Relaxed point defects in SbCl5 (P63/mmc)

Each is one defect in a periodic cell, named by the atoms that it adds and removes. Nearby atoms may have rearranged, and its site needn't be the most stable one. Unless it was free, the lattice is the bulk crystal's, which may come from another functional.

One Cl vacancy (Cl39Sb8, charge +1), loosely relaxed in r2SCAN+rVV10:
47
Lattice="-7.3388 0 7.8818 -7.3388 0 -7.8818 0 -12.7111 0" pbc="T T T"
Cl -7.334 -4.852 -7.472
Sb -7.338 -8.471 -6.391
Cl -5.67 -1.006 -6.058
Cl -9.008 -1.005 -6.041
Cl -7.339 -10.59 -5.629
Cl -9.148 -7.423 -5.558
Cl -5.534 -7.431 -5.536
Cl -7.328 -4.103 -4.352
Cl -4.007 -10.888 -4.255
Cl -10.927 -1.986 -3.526
Cl -3.783 -2.007 -3.529
Cl -10.922 -8.292 -2.256
Cl -3.669 -8.301 -2.263
Cl -2.004 -5.389 -2.139
Sb -11.064 -10.585 -1.967
Sb -3.602 -10.596 -1.958
Cl -5.402 -5.376 -1.983
Cl -9.299 -5.321 -1.995
Sb -7.334 -4.109 -1.988
Cl -7.303 -1.8 -2.029
Cl -9.18 -11.789 -1.451
Cl -5.505 -11.738 -1.379
Cl -7.327 -8.6 -0.618
Cl -10.962 -2.417 -0.335
Cl -3.69 -2.425 -0.332
Cl -3.14 -10.204 0.348
Cl -11.463 -10.208 0.352
Cl -7.338 -4.081 0.366
Cl -9.351 -7.307 1.641
Sb -7.352 -8.446 1.731
Cl -5.354 -7.301 1.693
Cl -7.344 -10.736 1.949
Cl -5.598 -0.943 1.93
Sb -11.026 -2.179 2.009
Sb -3.653 -2.177 2.011
Cl -9.088 -0.933 1.957
Cl -10.972 -4.488 2.21
Cl -3.696 -4.484 2.225
Cl -3.388 -10.866 3.604
Cl -7.331 -3.75 3.687
Cl -7.389 -8.251 4.11
Cl -5.366 -5.46 5.729
Cl -9.005 -11.828 5.754
Cl -5.722 -11.719 5.77
Sb -7.334 -4.281 5.97
Cl -7.303 -2.057 6.549
Cl -7.312 -8.465 7.118

One Cl vacancy (Cl39Sb8, charge -1), relaxed in r2SCAN+rVV10:
47
Lattice="-7.3388 0 7.8818 -7.3388 0 -7.8818 0 -12.7111 0" pbc="T T T"
Cl -7.384 -4.231 -7.5
Cl -5.645 -0.8 -5.987
Sb -7.35 -7.514 -5.904
Cl -9.054 -0.777 -5.922
Cl -7.36 -9.679 -4.914
Cl -7.273 -4.103 -4.268
Cl -10.968 -2.044 -3.543
Cl -3.795 -2.049 -3.545
Cl -10.989 -8.378 -2.257
Cl -3.62 -8.352 -2.245
Cl -9.054 -11.81 -2.054
Sb -11.063 -10.67 -2.041
Sb -3.606 -10.646 -2.03
Cl -9.312 -5.404 -2.024
Cl -2.045 -5.405 -1.967
Cl -5.649 -11.715 -1.89
Cl -5.385 -5.45 -1.903
Sb -7.336 -4.23 -1.907
Cl -12.635 -5.49 -1.822
Cl -7.292 -1.924 -1.833
Cl -7.356 -8.452 -0.613
Cl -11.011 -2.13 -0.394
Cl -3.59 -2.144 -0.394
Cl -10.962 -10.487 0.298
Cl -3.524 -10.45 0.309
Cl -7.414 -4.279 0.443
Cl -7.335 -10.889 1.669
Sb -7.346 -8.565 1.82
Cl -9.464 -7.606 1.901
Cl -5.225 -7.61 1.883
Cl -5.674 -1.071 1.926
Cl -11.224 -4.397 2.007
Cl -3.427 -4.397 2.027
Sb -11.074 -2.097 1.973
Sb -3.608 -2.101 1.973
Cl -9.026 -1.033 2.004
Cl -12.172 -7.346 2.072
Cl -2.526 -7.336 2.082
Cl -10.961 -10.858 3.511
Cl -3.886 -10.885 3.505
Cl -7.229 -4.602 3.551
Cl -7.338 -8.742 4.244
Cl -7.295 -2.098 5.721
Cl -9.019 -11.925 5.922
Sb -7.316 -4.396 5.897
Cl -5.703 -11.848 6.061
Cl -7.36 -8.252 7.595

Cl in place of one Sb atom (Cl41Sb7, charge -2), loosely relaxed in r2SCAN+rVV10:
48
Lattice="-7.3388 0 7.8818 -7.3388 0 -7.8818 0 -12.7111 0" pbc="T T T"
Cl -7.341 -3.91 -7.532
Cl -7.315 -11.34 -5.874
Cl -7.396 -7.759 -5.911
Cl -5.536 -0.581 -5.901
Cl -9.099 -0.55 -5.902
Cl -7.329 -3.973 -4.303
Cl -7.395 -7.831 -3.616
Cl -10.927 -2.152 -3.51
Cl -3.708 -2.202 -3.515
Cl -5.601 -11.811 -2.352
Cl -8.975 -11.691 -2.376
Cl -9.392 -5.265 -2.068
Cl -5.3 -5.323 -2.073
Sb -10.996 -10.651 -1.987
Sb -3.64 -10.657 -1.961
Cl -3.694 -8.357 -2.011
Cl -11.056 -8.349 -1.984
Sb -7.332 -4.244 -1.965
Cl -2.052 -5.248 -1.872
Cl -12.64 -5.304 -1.839
Cl -7.301 -1.957 -1.67
Cl -12.952 -11.816 -1.604
Cl -1.629 -11.696 -1.521
Cl -7.387 -8.347 -0.423
Cl -11.061 -2.191 -0.429
Cl -3.584 -2.142 -0.434
Cl -10.574 -10.689 0.326
Cl -4.109 -10.664 0.342
Cl -7.332 -4.54 0.382
Cl -7.343 -10.725 1.955
Sb -7.383 -8.414 1.966
Cl -12.432 -7.792 1.967
Cl -2.354 -7.729 1.974
Cl -9.554 -7.532 1.971
Cl -5.231 -7.489 1.967
Cl -11.231 -4.484 1.965
Cl -3.438 -4.447 1.965
Sb -11.112 -2.152 1.969
Sb -3.538 -2.115 1.969
Cl -8.932 -1.318 1.963
Cl -5.734 -1.32 1.967
Cl -10.52 -10.744 3.616
Cl -4.097 -10.698 3.586
Cl -7.315 -4.57 3.557
Cl -7.381 -8.366 4.354
Cl -7.307 -1.946 5.556
Sb -7.332 -4.226 5.897
Cl -7.403 -7.81 7.559

Ge in place of one Sb atom (Cl40GeSb7, charge -1), relaxed in r2SCAN+rVV10:
48
Lattice="-7.3388 0 7.8818 -7.3388 0 -7.8818 0 -12.7111 0" pbc="T T T"
Cl -7.336 -3.936 -7.508
Ge -7.312 -8.507 -5.896
Cl -9.138 -0.682 -5.947
Cl -7.305 -10.709 -5.766
Cl -7.326 -4.137 -4.325
Cl -7.287 -8.388 -3.609
Cl -10.915 -2.101 -3.542
Cl -3.741 -2.121 -3.538
Cl -9.036 -11.74 -2.079
Cl -5.626 -11.735 -2.052
Sb -3.655 -10.539 -1.955
Cl -11.001 -8.24 -2.035
Cl -3.645 -8.234 -2
Cl -9.308 -5.412 -2.02
Cl -5.329 -5.382 -2.002
Sb -7.327 -4.245 -1.978
Sb -11.004 -10.543 -1.949
Cl -7.324 -1.934 -1.877
Cl -1.711 -11.774 -1.815
Cl -12.692 -5.395 -1.838
Cl -1.94 -5.42 -1.848
Cl -12.947 -11.77 -1.736
Cl -7.335 -8.56 -0.388
Cl -11.053 -2.265 -0.38
Cl -3.572 -2.237 -0.384
Cl -10.811 -10.46 0.393
Cl -3.792 -10.488 0.393
Cl -7.341 -4.317 0.384
Cl -12.737 -7.44 1.893
Cl -1.867 -7.399 1.949
Cl -5.678 -1.206 1.948
Cl -12.87 -0.711 1.926
Cl -7.327 -10.844 1.989
Sb -7.331 -8.523 1.969
Cl -9.32 -7.349 1.965
Cl -5.352 -7.332 1.952
Cl -11.347 -4.46 2.05
Cl -3.344 -4.447 2.048
Sb -11.088 -2.166 1.981
Sb -3.572 -2.15 1.977
Cl -8.995 -1.191 1.964
Cl -10.853 -10.573 3.578
Cl -3.868 -10.611 3.588
Cl -7.321 -4.43 3.566
Cl -7.326 -8.524 4.326
Cl -7.318 -1.919 5.661
Sb -7.323 -4.219 5.919
Cl -7.355 -8.638 7.578

Ge in place of one Sb atom (Cl40GeSb7, charge +1), loosely relaxed in r2SCAN+rVV10:
48
Lattice="-7.3388 0 7.8818 -7.3388 0 -7.8818 0 -12.7111 0" pbc="T T T"
Cl -7.452 -4.661 -7.587
Ge -7.319 -8.483 -5.969
Cl -5.581 -7.391 -5.458
Cl -9.064 -7.424 -5.414
Cl -7.271 -10.354 -4.924
Cl -7.321 -3.522 -4.397
Cl -10.951 -1.899 -3.618
Cl -3.548 -1.94 -3.613
Cl -7.368 -8.865 -2.378
Cl -9.39 -5.109 -2.379
Cl -5.355 -5.179 -2.327
Cl -5.514 -11.92 -2.105
Sb -7.357 -4.046 -2.11
Sb -11.058 -10.652 -1.96
Sb -3.611 -10.643 -1.97
Cl -11.005 -8.332 -2.01
Cl -3.703 -8.327 -2.024
Cl -9.146 -11.929 -1.896
Cl -1.642 -11.807 -1.754
Cl -7.308 -1.82 -1.54
Cl -7.47 -7.537 -0.873
Cl -3.669 -2.363 -0.422
Cl -11.104 -2.331 -0.42
Cl -7.403 -4.559 0.225
Cl -11.107 -10.537 0.398
Cl -3.795 -10.535 0.381
Cl -7.439 -10.507 0.918
Cl -8.99 -0.981 1.744
Cl -5.404 -7.371 1.8
Cl -5.637 -0.932 1.836
Cl -1.729 -0.805 1.754
Sb -11.007 -2.097 1.924
Sb -3.639 -2.093 1.919
Cl -12.891 -0.763 1.889
Sb -7.327 -8.539 2.015
Cl -9.212 -7.293 1.961
Cl -11.131 -4.411 2.109
Cl -3.597 -4.408 2.139
Cl -7.283 -3.949 3.512
Cl -10.719 -10.655 3.564
Cl -3.698 -10.668 3.568
Cl -7.25 -9.158 4.197
Cl -9.303 -5.545 5.568
Cl -5.417 -5.549 5.714
Sb -7.367 -4.314 5.847
Cl -5.682 -11.851 5.935
Cl -7.373 -2.034 6.196
Cl -7.347 -8.885 7.719

Ge in place of one Sb atom (Cl40GeSb7, atomic moments summing to 0.8 μB), loosely relaxed in r2SCAN+rVV10:
48
Lattice="-7.3388 0 7.8818 -7.3388 0 -7.8818 0 -12.7111 0" pbc="T T T"
Cl -7.53 -3.745 -7.491
Cl -7.36 -10.463 -6.336
Cl -5.676 -0.986 -6.015
Ge -7.162 -8.442 -5.734
Cl -9.089 -0.791 -5.736
Cl -7.206 -4.387 -4.275
Cl -4.071 -10.985 -4.225
Cl -7.547 -8.289 -3.658
Cl -11.058 -2.205 -3.508
Cl -3.928 -2.189 -3.494
Cl -3.843 -8.321 -2.354
Cl -8.907 -11.65 -2.334
Cl -7.403 -1.943 -2.056
Cl -9.363 -5.404 -2.004
Cl -2.03 -5.175 -1.98
Cl -1.907 -11.863 -1.854
Sb -10.936 -10.636 -1.914
Sb -3.832 -10.597 -1.912
Cl -11.156 -8.333 -1.918
Sb -7.371 -4.243 -1.922
Cl -5.373 -5.383 -1.708
Cl -12.795 -11.934 -1.493
Cl -5.759 -11.776 -1.473
Cl -12.759 -5.316 -1.549
Cl -7.26 -8.423 -0.504
Cl -10.847 -2.171 -0.313
Cl -3.546 -2.043 -0.338
Cl -10.452 -10.603 0.39
Cl -3.608 -10.124 0.387
Cl -7.518 -4.124 0.429
Cl -1.266 -7.226 1.159
Cl -12.559 -7.739 1.721
Sb -7.169 -8.479 1.83
Cl -3.523 -4.425 1.944
Cl -11.077 -4.497 2.028
Sb -11.052 -2.188 2.039
Sb -3.635 -2.119 2.016
Cl -5.665 -1.034 1.965
Cl -7.33 -10.901 2.122
Cl -5.166 -7.212 2.167
Cl -9.062 -1.038 2.222
Cl -9.155 -7.274 2.286
Cl -4.035 -10.684 3.646
Cl -7.075 -4.383 3.631
Cl -7.271 -9.339 4.758
Cl -7.308 -1.795 5.629
Sb -7.336 -4.082 5.949
Cl -7.677 -8.323 6.447

One interstitial H atom (Cl40HSb8, charge +1), loosely relaxed in r2SCAN+rVV10:
49
Lattice="-7.3388 0 7.8818 -7.3388 0 -7.8818 0 -12.7111 0" pbc="T T T"
Sb -7.33 -8.419 -6.252
Cl -7.505 -10.697 -6.183
Cl -8.966 -1.094 -6.128
Cl -5.699 -1.091 -5.67
Cl -5.406 -7.424 -5.552
Cl -7.603 -4.418 -4.346
Cl -10.324 -10.405 -4.135
H -8.997 -9.435 -3.88
Cl -7.806 -8.566 -3.696
Cl -3.455 -2.11 -3.489
Cl -10.832 -1.985 -3.548
Cl -7.256 -1.904 -2.257
Cl -5.477 -5.485 -2.062
Sb -7.391 -4.195 -2.002
Cl -5.571 -11.842 -1.853
Sb -3.641 -10.582 -1.861
Cl -3.701 -8.273 -1.936
Cl -1.939 -5.297 -1.818
Sb -10.951 -10.629 -1.716
Cl -9.432 -5.244 -1.73
Cl -10.772 -8.345 -1.634
Cl -9.047 -11.861 -1.461
Cl -7.053 -8.631 -0.387
Cl -3.827 -2.325 -0.353
Cl -11.174 -2.176 -0.306
Cl -14.28 -4.401 0.341
Cl -7.207 -3.976 0.332
Cl -11.54 -10.811 0.52
Cl -3.705 -10.492 0.5
Cl -9.339 -7.304 1.545
Cl -1.918 -7.208 1.533
Sb -7.393 -8.481 1.944
Cl -9.061 -0.907 1.859
Sb -10.994 -2.155 2.048
Sb -3.673 -2.149 1.985
Cl -5.558 -0.82 2.036
Cl -7.442 -10.78 2.104
Cl -10.915 -4.463 2.075
Cl -5.352 -7.439 2.201
Cl -3.831 -4.447 2.174
Cl -7.519 -4.003 3.558
Cl -10.945 -10.644 3.664
Cl -7.786 -8.296 4.258
Cl -5.526 -11.594 5.379
Cl -5.333 -5.42 5.533
Sb -7.261 -4.192 5.89
Cl -8.937 -11.645 6.111
Cl -7.237 -1.892 6.091
Cl -6.9 -8.305 7.252

One interstitial H atom (Cl40HSb8, charge -1), loosely relaxed in r2SCAN+rVV10:
49
Lattice="-7.3388 0 7.8818 -7.3388 0 -7.8818 0 -12.7111 0" pbc="T T T"
Cl -7.356 -4.315 -7.557
Cl -8.956 -0.986 -6.085
Cl -7.092 -10.661 -5.984
Sb -7.357 -8.365 -6.024
Cl -5.515 -6.987 -5.833
Cl -5.984 -1.474 -5.728
Cl -7.829 -4.402 -4.321
Cl -7.668 -8.352 -3.69
Cl -10.934 -1.772 -3.581
Cl -5.389 -5.596 -2.468
Cl -5.94 -11.415 -2.164
Sb -10.931 -11.365 -2.05
Cl -8.507 -11.735 -1.954
Cl -12.696 -5.504 -2.026
Cl -2.048 -5.418 -2.011
Sb -7.316 -4.407 -2.019
Cl -7.28 -2.107 -2.002
Sb -3.614 -10.813 -1.834
Cl -3.612 -8.474 -1.648
Cl -9.31 -5.488 -1.59
Cl -10.864 -9.231 -1.053
Cl -7.09 -8.351 -0.413
Cl -11.33 -2.386 -0.427
Cl -3.739 -2.157 -0.436
Cl -6.769 -4.476 0.274
Cl -3.668 -11.083 0.509
Cl -11.012 -12.071 0.975
Cl -8.683 -1.693 1.484
Cl -2.104 -7.4 1.589
Cl -9.266 -6.986 1.673
Sb -11.007 -1.738 1.835
Cl -7.671 -10.657 1.878
Sb -7.421 -8.359 1.915
Sb -3.681 -1.995 1.922
Cl -5.719 -0.93 1.942
Cl -3.734 -4.286 2.146
Cl -5.299 -7.485 2.207
H -11.013 -10.826 2.412
Cl -11.018 -3.963 2.597
Cl -11.018 -9.807 3.274
Cl -7.337 -4.381 3.497
Cl -3.6 -10.602 3.603
Cl -10.653 -0.878 4.044
Cl -7.709 -8.327 4.247
Cl -8.598 -11.367 5.816
Cl -7.351 -2.024 5.813
Sb -7.351 -4.326 5.852
Cl -6.028 -11.668 5.956
Cl -7.106 -8.377 7.403

One interstitial H atom (Cl40HSb8, charge -3), loosely relaxed in r2SCAN+rVV10:
49
Lattice="-7.3388 0 7.8818 -7.3388 0 -7.8818 0 -12.7111 0" pbc="T T T"
Cl -7.672 -4.348 -7.503
Cl -7.47 -10.674 -5.894
Sb -7.431 -8.367 -5.916
Cl -5.495 -7.103 -5.848
Cl -8.544 -0.935 -5.807
Cl -6.021 -1.708 -5.63
Cl -7.575 -4.51 -4.282
Cl -7.566 -8.342 -3.568
Cl -3.714 -2.977 -3.396
Cl -11.029 -1.329 -3.272
Cl -3.7 -9.025 -3.003
Cl -6.069 -11.44 -2.095
Sb -11.047 -11.099 -2.117
Cl -5.435 -5.822 -2.133
Sb -7.278 -4.426 -1.954
Cl -7.263 -2.123 -2.021
Cl -8.629 -11.482 -1.932
Sb -3.705 -11.207 -1.871
Cl -11.049 -8.686 -1.911
Cl -12.716 -5.546 -1.681
Cl -9.319 -5.476 -1.669
Cl -3.718 -0.839 -0.741
Cl -7.439 -8.418 -0.385
Cl -11.008 -1.101 -0.044
Cl -3.73 -10.165 0.27
Cl -6.956 -4.352 0.372
Cl -11.05 -10.149 0.958
Cl -11.07 -4.309 1.313
Cl -3.669 -3.382 1.794
H -11.03 -11.087 1.905
Cl -5.337 -7.276 1.89
Cl -2.081 -7.18 1.865
Cl -7.36 -10.709 1.989
Sb -7.361 -8.4 1.966
Cl -9.256 -7.069 2.013
Cl -6.185 -0.983 2.088
Sb -3.698 -1.008 2.141
Sb -11.038 -2.09 2.218
Cl -8.707 -1.774 2.267
Cl -11 -12.326 3.366
Cl -3.739 -10.754 3.382
Cl -7.102 -4.546 3.603
Cl -7.252 -8.381 4.314
Cl -8.676 -11.437 5.847
Cl -9.277 -5.771 5.771
Cl -7.397 -2.134 5.847
Sb -7.391 -4.436 5.931
Cl -6.121 -11.492 6.006
Cl -7.334 -8.385 7.496

One interstitial H atom (Cl40HSb8, atomic moments summing to 0.8 μB), loosely relaxed in r2SCAN+rVV10:
49
Lattice="-7.3388 0 7.8818 -7.3388 0 -7.8818 0 -12.7111 0" pbc="T T T"
Sb -7.268 -8.371 -6.313
Cl -7.501 -10.738 -6.158
Cl -8.979 -1.044 -6.075
Cl -5.67 -0.964 -5.655
Cl -7.629 -4.417 -4.345
Cl -10.442 -10.435 -4.119
H -8.731 -9.251 -3.671
Cl -10.822 -2.037 -3.511
Cl -3.441 -2.022 -3.472
Cl -7.664 -8.503 -3.447
Cl -7.232 -1.96 -2.166
Cl -5.682 -11.721 -2.053
Cl -5.452 -5.522 -2.142
Sb -7.375 -4.254 -2.006
Sb -3.657 -10.621 -1.88
Cl -3.632 -8.313 -1.897
Sb -10.997 -10.62 -1.786
Cl -2.019 -5.315 -1.83
Cl -1.644 -11.732 -1.681
Cl -9.428 -5.265 -1.703
Cl -10.816 -8.328 -1.627
Cl -9.077 -11.853 -1.481
Cl -7.137 -8.53 -0.419
Cl -11.213 -2.155 -0.292
Cl -3.867 -2.173 -0.335
Cl -14.36 -4.439 0.317
Cl -7.132 -4.141 0.337
Cl -11.501 -10.804 0.488
Cl -3.876 -10.619 0.468
Cl -2.107 -7.337 1.538
Cl -9.322 -7.261 1.66
Cl -8.998 -1.006 1.834
Sb -7.347 -8.427 1.913
Cl -7.422 -10.736 2.021
Sb -3.67 -2.117 2.014
Cl -5.289 -7.386 2.051
Cl -11.097 -4.41 2.143
Cl -3.751 -4.416 2.091
Sb -11.017 -2.11 2.062
Cl -5.613 -0.879 2.149
Cl -12.465 -7.444 2.234
Cl -7.596 -4.143 3.523
Cl -10.79 -10.662 3.655
Cl -7.586 -8.294 4.238
Cl -5.646 -11.598 5.475
Cl -5.336 -5.387 5.519
Sb -7.317 -4.253 5.865
Cl -7.27 -1.952 6.006
Cl -6.923 -8.29 7.141

One interstitial H atom (Cl40HSb8, charge -2, atomic moments summing to 0.8 μB), loosely relaxed in r2SCAN+rVV10:
49
Lattice="-7.3388 0 7.8818 -7.3388 0 -7.8818 0 -12.7111 0" pbc="T T T"
Cl -7.416 -4.311 -7.392
Cl -7.535 -10.601 -5.958
Sb -7.443 -8.288 -5.871
Cl -5.624 -0.668 -5.668
Cl -8.654 -1.599 -5.522
Cl -6.932 -4.443 -4.185
Cl -7.255 -8.332 -3.523
Cl -11.138 -2.226 -3.373
Cl -3.829 -2.089 -3.245
Cl -10.864 -9.411 -2.984
Cl -8.352 -11.804 -2.392
Sb -10.88 -11.716 -2.389
Cl -3.666 -7.994 -2.417
Cl -9.268 -5.594 -2.178
Cl -5.622 -11.33 -2.058
Sb -3.546 -10.291 -2.083
Cl -1.978 -5.231 -2.029
Cl -7.539 -2.023 -1.977
Sb -7.371 -4.313 -1.862
Cl -12.548 -5.452 -1.618
Cl -5.325 -5.31 -1.464
Cl -8.094 -8.848 -0.334
Cl -11.012 -1.961 -0.146
Cl -3.488 -1.018 -0.098
H -9.529 -9.949 -0.037
Cl -10.649 -10.743 0.212
Cl -3.606 -9.911 0.271
Cl -7.787 -4.28 0.457
Cl -5.627 -7.264 1.546
Cl -3.704 -3.994 1.611
Cl -12.667 -7.329 1.894
Sb -7.546 -8.487 2.148
Cl -5.997 -1.485 2.05
Cl -2.098 -7.103 2.195
Cl -9.487 -7.034 2.197
Cl -10.972 -4.332 2.181
Sb -3.659 -1.704 2.165
Cl -7.028 -10.821 2.262
Sb -11.058 -1.998 2.257
Cl -9.041 -0.879 2.353
Cl -3.655 -11.989 2.835
Cl -10.803 -10.529 3.401
Cl -6.976 -4.44 3.684
Cl -7.169 -8.182 4.494
Cl -6.017 -11.691 5.906
Cl -8.771 -11.254 5.942
Sb -7.208 -4.302 6.019
Cl -7.158 -2.004 5.982
Cl -7.598 -8.153 7.541

S in place of one Cl atom (Cl39SSb8, charge -1), loosely relaxed in r2SCAN+rVV10:
48
Lattice="-7.3388 0 7.8818 -7.3388 0 -7.8818 0 -12.7111 0" pbc="T T T"
Cl -7.366 -3.551 -7.556
Cl -5.649 -0.329 -6.035
Sb -7.363 -8.87 -5.832
S -7.252 -11.086 -5.207
Cl -7.487 -3.946 -4.35
Cl -11 -2.251 -3.618
Cl -4.06 -2.049 -3.577
Cl -7.67 -8.214 -3.507
Cl -5.359 -5.395 -2.326
Cl -9.009 -11.692 -2.044
Cl -5.657 -11.661 -1.996
Sb -11.01 -10.554 -1.979
Sb -3.643 -10.553 -1.951
Cl -11.175 -8.243 -2.021
Cl -9.308 -5.34 -1.951
Sb -7.31 -4.203 -2.012
Cl -12.861 -11.912 -1.903
Cl -3.614 -8.238 -1.858
Cl -1.927 -5.289 -1.781
Cl -7.404 -1.912 -1.737
Cl -12.743 -5.381 -1.58
Cl -11.2 -2.115 -0.516
Cl -3.605 -2.14 -0.463
Cl -7.28 -8.488 -0.316
Cl -7.067 -4.457 0.324
Cl -3.664 -10.611 0.405
Cl -10.873 -10.47 0.37
Cl -1.885 -7.512 1.573
Cl -3.463 -4.486 1.851
Cl -11.168 -4.397 1.937
Sb -3.628 -2.169 1.9
Sb -11.29 -2.047 1.894
Cl -5.74 -1.206 1.898
Cl -7.392 -10.813 2.026
Sb -7.344 -8.495 2.04
Cl -12.839 -7.47 1.951
Cl -9.285 -7.237 1.988
Cl -9.103 -1.223 1.964
Cl -1.841 -0.707 1.958
Cl -5.305 -7.408 2.107
Cl -3.771 -10.554 3.546
Cl -10.918 -10.427 3.582
Cl -7.156 -4.59 3.608
Cl -7.421 -8.507 4.398
Cl -7.365 -1.875 5.385
Cl -9.09 -11.869 5.904
Sb -7.293 -4.121 5.916
Cl -7.187 -9.253 7.563

S in place of one Cl atom (Cl39SSb8, atomic moments summing to 0.7 μB), loosely relaxed in r2SCAN+rVV10:
48
Lattice="-7.3388 0 7.8818 -7.3388 0 -7.8818 0 -12.7111 0" pbc="T T T"
Cl -7.336 -3.609 -7.557
Cl -9.099 -0.786 -5.963
Sb -7.331 -8.594 -5.901
Cl -5.585 -0.811 -5.947
S -7.337 -10.832 -5.273
Cl -7.333 -4.063 -4.356
Cl -10.91 -2.175 -3.605
Cl -3.735 -2.174 -3.604
Cl -7.306 -8.378 -3.493
Cl -9.32 -5.387 -2.077
Cl -5.357 -5.381 -2.06
Cl -9.029 -11.693 -2.013
Cl -5.654 -11.704 -2.007
Sb -11.04 -10.563 -1.985
Sb -3.649 -10.563 -1.991
Cl -11.115 -8.252 -2.021
Cl -3.567 -8.253 -2.041
Sb -7.34 -4.21 -1.999
Cl -7.34 -1.903 -1.858
Cl -12.734 -5.331 -1.721
Cl -1.957 -5.348 -1.672
Cl -11.055 -2.125 -0.435
Cl -3.629 -2.124 -0.434
Cl -7.342 -8.465 -0.323
Cl -10.988 -10.511 0.371
Cl -3.698 -10.497 0.365
Cl -7.35 -4.332 0.36
Cl -12.785 -7.289 1.784
Cl -1.888 -7.297 1.816
Cl -11.128 -4.444 1.902
Cl -3.537 -4.443 1.901
Sb -11.043 -2.14 1.921
Sb -3.626 -2.138 1.921
Cl -8.991 -1.097 1.935
Cl -7.33 -10.801 2.009
Sb -7.339 -8.491 2.031
Cl -9.349 -7.353 2.047
Cl -5.346 -7.324 2.041
Cl -5.689 -1.118 1.954
Cl -10.925 -10.591 3.537
Cl -3.768 -10.577 3.543
Cl -7.389 -4.605 3.599
Cl -7.335 -8.511 4.391
Cl -7.34 -1.895 5.404
Sb -7.354 -4.148 5.91
Cl -9.089 -11.867 5.955
Cl -5.597 -11.871 5.956
Cl -7.348 -9.108 7.561

S in place of one Cl atom (Cl39SSb8, charge +1), loosely relaxed in r2SCAN+rVV10:
48
Lattice="-7.3388 0 7.8818 -7.3388 0 -7.8818 0 -12.7111 0" pbc="T T T"
Cl -7.352 -3.852 -7.411
Cl -6.652 -11.906 -6.74
Sb -7.248 -8.473 -5.916
Cl -9.082 -1.046 -5.899
Cl -5.417 -7.065 -5.795
S -7.145 -10.751 -5.171
Cl -5.1 -1.776 -4.376
Cl -7.552 -4.458 -4.201
Cl -7.651 -8.309 -3.549
Cl -10.927 -2.292 -3.431
Cl -3.83 -8.325 -2.434
Cl -11.135 -8.297 -2.177
Cl -12.764 -11.971 -2.052
Cl -8.838 -11.63 -2.146
Sb -10.901 -10.587 -2.126
Sb -3.527 -10.585 -2.065
Cl -7.383 -1.935 -2.082
Cl -5.287 -5.299 -1.904
Sb -7.335 -4.255 -1.87
Cl -5.415 -11.888 -1.797
Cl -1.815 -5.586 -1.74
Cl -9.244 -5.511 -1.575
Cl -12.54 -5.266 -1.558
Cl -7.185 -8.555 -0.381
Cl -14.259 -8.913 -0.33
Cl -3.79 -2.298 -0.292
Cl -11.606 -1.741 -0.124
Cl -10.806 -10.545 0.232
Cl -3.404 -10.202 0.247
Cl -7.207 -3.972 0.474
Cl -1.765 -7.179 1.53
Cl -7.261 -10.933 1.904
Cl -9.369 -7.531 1.859
Sb -10.9 -2.291 1.943
Sb -7.318 -8.621 1.966
Cl -5.328 -7.472 2.126
Cl -3.696 -4.572 2.097
Cl -10.46 -4.495 2.069
Sb -3.687 -2.27 2.072
Cl -5.639 -1.046 2.174
Cl -9.016 -1.133 2.334
Cl -3.653 -10.667 3.411
Cl -10.895 -10.926 3.472
Cl -7.114 -4.637 3.702
Cl -7.494 -8.669 4.314
Cl -7.506 -2.009 5.636
Cl -8.861 -11.732 5.914
Sb -7.265 -4.282 6.027
